Relaxed surfaces of Sc3As2Se (Immm)

Miller indices refer to the conventional cell with roughly a = 3.9 Å, b = 5.5 Å, c = 11.6 Å. A slab's termination, or an adsorbate's site, needn't be the most stable one. Unless it was free, the lattice is the bulk crystal's, which may come from another functional.

A (001) slab (12 As, 18 Sc and 6 Se atoms), relaxed in r2SCAN:
36
Lattice="5.4684 0 0 0 7.7287 0 0 0 32.3277" pbc="T T F"
Se 0 5.797 7.398
Sc 2.734 5.798 7.793
As 2.734 0.069 9.327
As 2.734 3.799 9.33
Sc 0 4.011 9.527
Sc 0 7.584 9.527
Sc 2.734 1.932 11.221
As 0 1.933 11.269
Sc 2.734 5.8 11.28
As 0 5.798 11.419
Sc 0 0.036 13.255
Se 2.734 0.009 13.263
Sc 0 3.83 13.253
Se 2.734 3.857 13.26
As 0 1.933 15.19
As 0 5.796 15.168
Sc 2.734 1.939 15.277
Sc 2.734 5.79 15.279
Sc 0 3.871 17.048
Sc 0 7.722 17.05
As 2.734 7.728 17.138
As 2.734 3.865 17.159
Se 0 1.923 19.064
Sc 2.734 1.896 19.073
Se 0 5.804 19.068
Sc 2.734 5.831 19.075
As 2.734 3.863 20.909
Sc 0 3.861 21.048
Sc 0 0 21.107
As 2.734 -0.001 21.058
Sc 2.734 2.077 22.801
Sc 2.734 5.65 22.801
As 0 1.864 23
As 0 5.862 22.998
Sc 0 3.863 24.535
Se 2.734 3.864 24.929

A (105) slab (12 As, 18 Sc and 6 Se atoms), relaxed in r2SCAN with the first 15 atoms held:
36
Lattice="5.4684 0 0 -2.7342 11.273 0 0 0 26.2015" pbc="T T F"
Se 0 4.65 10.786
Sc 2.734 4.65 10.786
As 2.734 7.293 11.433
Sc 0 7.347 11.522
Sc 2.734 9.914 12.041
As 0 9.967 12.13
Se 0 1.338 12.777
Sc 2.734 1.338 12.777
As 2.734 3.981 13.424
Sc 0 4.035 13.513
Sc 2.734 6.602 14.033
As 0 6.655 14.122
Sc 0 9.299 14.769
Se 2.734 9.299 14.769
As 2.734 0.67 15.416
As 0 2.792 7.313
Sc 2.734 2.958 7.622
As 2.734 5.476 8.042
Sc 0 5.291 8.24
Se 0 8 8.696
Sc 2.734 7.98 8.959
As 2.734 10.595 9.331
Sc 0 10.562 9.617
Sc 0 1.917 9.896
As 2.734 1.984 10.071
Sc 0 0.709 15.484
Sc 2.734 3.304 16.097
As 0 3.376 16.157
Sc 0 6.1 16.617
Se 2.734 5.975 16.841
Sc 2.734 8.648 17.295
As 0 8.574 17.541
Sc 0 11.227 17.915
As 2.734 11.133 18.195
Sc 0 2.358 18.537
Se 2.734 2.559 18.868
